Relaxed crystal structures

Li2Ni3CoO8 (P-1), relaxed in r2SCAN+U:
{"group": "P-1", "cell": {"a": 5.523, "b": 5.659, "c": 5.777, "alpha": 92.27, "beta": 117.8, "gamma": 118.29}, "sites": [["Li", "1a", 0, 0, 0], ["Li", "1c", 0, 0.5, 0], ["Ni", "1b", 0, 0, 0.5], ["Ni", "1f", 0.5, 0, 0.5], ["Ni", "1g", 0, 0.5, 0.5], ["Co", "1h", 0.5, 0.5, 0.5], ["O", "2i", 0.0439, 0.2889, 0.2841], ["O", "2i", 0.0426, 0.7849, 0.2861], ["O", "2i", 0.4694, 0.2405, 0.6996], ["O", "2i", 0.4745, 0.7449, 0.6977]]}

NiCo3O4 (Pmn21), relaxed in r2SCAN+U:
{"group": "Pmn2_1", "cell": {"a": 6.722, "b": 5.493, "c": 5.128}, "sites": [["Ni", "2a", 0, 0.8169, 0], ["Co", "2a", 0.5, 0.8389, 0.0095], ["Co", "4b", 0.2486, 0.3286, 0.0073], ["O", "2a", 0, 0.8223, 0.3852], ["O", "2a", 0.5, 0.8375, 0.3987], ["O", "4b", 0.2436, 0.3264, 0.3961]]}

Ni6CoO7 (R3m), relaxed in r2SCAN+U:
{"group": "R3m", "cell": {"a": 2.982, "c": 51.764}, "sites": [["Ni", "3a", 0, 0, 0.6872], ["Ni", "3a", 0, 0, 0.067], ["Ni", "3a", 0, 0, 0.4467], ["Ni", "3a", 0, 0, 0.8263], ["Ni", "3a", 0, 0, 0.206], ["Ni", "3a", 0, 0, 0.5857], ["Co", "3a", 0, 0, 0.9657], ["O", "3a", 0, 0, 0.0004], ["O", "3a", 0, 0, 0.3782], ["O", "3a", 0, 0, 0.7579], ["O", "3a", 0, 0, 0.1375], ["O", "3a", 0, 0, 0.5172], ["O", "3a", 0, 0, 0.8968], ["O", "3a", 0, 0, 0.2765]]}

NiO (R3m), relaxed in r2SCAN+U:
{"group": "R3m", "cell": {"a": 2.939, "c": 73.715}, "sites": [["Ni", "3a", 0, 0, 0.6838], ["Ni", "3a", 0, 0, 0.05], ["Ni", "3a", 0, 0, 0.4163], ["Ni", "3a", 0, 0, 0.7825], ["Ni", "3a", 0, 0, 0.8165], ["Ni", "3a", 0, 0, 0.5161], ["Ni", "3a", 0, 0, 0.2156], ["Ni", "3a", 0, 0, 0.2496], ["Ni", "3a", 0, 0, 0.6158], ["Ni", "3a", 0, 0, 0.6498], ["O", "3a", 0, 0, 0.0001], ["O", "3a", 0, 0, 0.3669], ["O", "3a", 0, 0, 0.7331], ["O", "3a", 0, 0, 0.0994], ["O", "3a", 0, 0, 0.4662], ["O", "3a", 0, 0, 0.1663], ["O", "3a", 0, 0, 0.8659], ["O", "3a", 0, 0, 0.5659], ["O", "3a", 0, 0, 0.9327], ["O", "3a", 0, 0, 0.2995]]}

LiNiO2 (Pna21), relaxed in r2SCAN+U:
{"group": "Pna2_1", "cell": {"a": 5.369, "b": 6.314, "c": 4.998}, "sites": [["Ni", "4a", 0.0809, 0.1278, 0], ["Li", "4a", 0.4166, 0.1248, 0.495], ["O", "4a", 0.4069, 0.1366, 0.8898], ["O", "4a", 0.07, 0.1127, 0.3684]]}

LiNi6CoO8 (Fm-3m), relaxed in r2SCAN+U:
{"group": "Fm-3m", "cell": {"a": 8.3}, "sites": [["Co", "4a", 0, 0, 0], ["Li", "4b", 0.5, 0.5, 0.5], ["Ni", "24d", 0, 0.25, 0.25], ["O", "8c", 0.25, 0.25, 0.25], ["O", "24e", 0.2352, 0, 0]]}
